Relaxed structures from a DFT study of HBr adsorbed on Si0.5Ge0.5(100), with OH on each dimer's Si and H on its Ge, on alternate sides of the row

They can include metastable forms and reference structures, such as a clean host or a free molecule. Learned potentials proposed many of the starting structures, and made any amorphous part.

A slab (BrGe28H25O4Si28), relaxed in r2SCAN+rVV10 with the first 32 atoms held:
86
Lattice="11.0667 0 0 0 11.0667 0 0 0 28" pbc="T T F"
H 3.598 0.842 5.015
H 9.121 0.841 5.006
H 4.704 1.916 5.021
H 10.257 1.954 5.036
H 0.807 3.582 5.037
H 6.372 3.599 5.017
H 1.93 4.685 5.029
H 7.483 4.721 5.046
H 9.133 6.326 5.044
H 3.584 6.371 5
H 4.724 7.489 5.036
H 10.237 7.505 5.044
H 0.831 9.102 5.049
H 6.342 9.119 5.042
H 1.928 10.234 5.017
H 7.467 10.225 5.018
Ge 2.767 0 5.959
Ge 8.3 0 5.959
Si 0 2.767 5.959
Ge 5.533 2.767 5.959
Ge 2.767 5.533 5.959
Si 8.3 5.533 5.959
Si 0 8.3 5.959
Si 5.533 8.3 5.959
Si 1.383 1.383 7.343
Ge 6.917 1.383 7.343
Si 4.15 4.15 7.343
Ge 9.683 4.15 7.343
Si 1.383 6.917 7.343
Si 6.917 6.917 7.343
Ge 4.15 9.683 7.343
Ge 9.683 9.683 7.343
Si 2.724 2.808 8.673
Si 0.047 5.517 8.702
Ge 5.537 5.529 8.723
Ge 2.755 8.275 8.742
Si 8.256 8.306 8.688
Si 5.547 11.051 8.715
Ge 0.001 0.041 8.761
Ge 8.333 2.739 8.787
Ge 4.116 1.388 9.989
Ge 9.663 6.907 9.989
Si 1.369 4.134 10.127
Si 6.935 4.156 10.068
Si 1.397 9.696 10.059
Si 9.715 1.395 10.224
Ge 4.165 6.914 10.218
Ge 6.904 9.67 10.165
Ge 5.532 2.774 11.383
Si 8.278 5.547 11.361
Ge 11.053 8.326 11.375
Si 2.771 11.053 11.358
Si 0.044 2.762 11.561
Ge 2.727 5.493 11.613
Si 5.537 8.306 11.632
Ge 8.341 11.058 11.632
Si 1.452 1.29 12.81
Ge 9.663 4.243 12.836
Si 6.989 6.854 12.844
Si 4.081 9.76 12.834
Ge 6.819 1.406 12.944
Ge 1.293 6.983 12.935
Si 9.767 9.61 12.919
Ge 4.216 4.088 12.962
Si 4.982 0.423 14.137
Ge 3.256 2.171 14.136
Ge 7.772 3.337 14.087
Si 6.054 5.11 14.127
Si 10.528 6.043 14.145
Ge 8.796 7.785 14.13
Ge 2.257 8.888 14.121
Si 0.487 10.607 14.076
H 2.813 2.502 15.577
H 8.193 3.002 15.568
H 8.372 8.149 15.559
H 2.654 8.546 15.567
O 5.313 10.914 15.648
O 0.007 11.054 15.601
O 10.862 5.476 15.667
O 5.742 5.657 15.653
H 0.602 0.566 16.086
H 5.572 0.498 16.312
H 5.514 4.996 16.317
H 0.127 6.112 16.305
H 7.146 2.859 16.554
Br 6.035 2.692 17.512
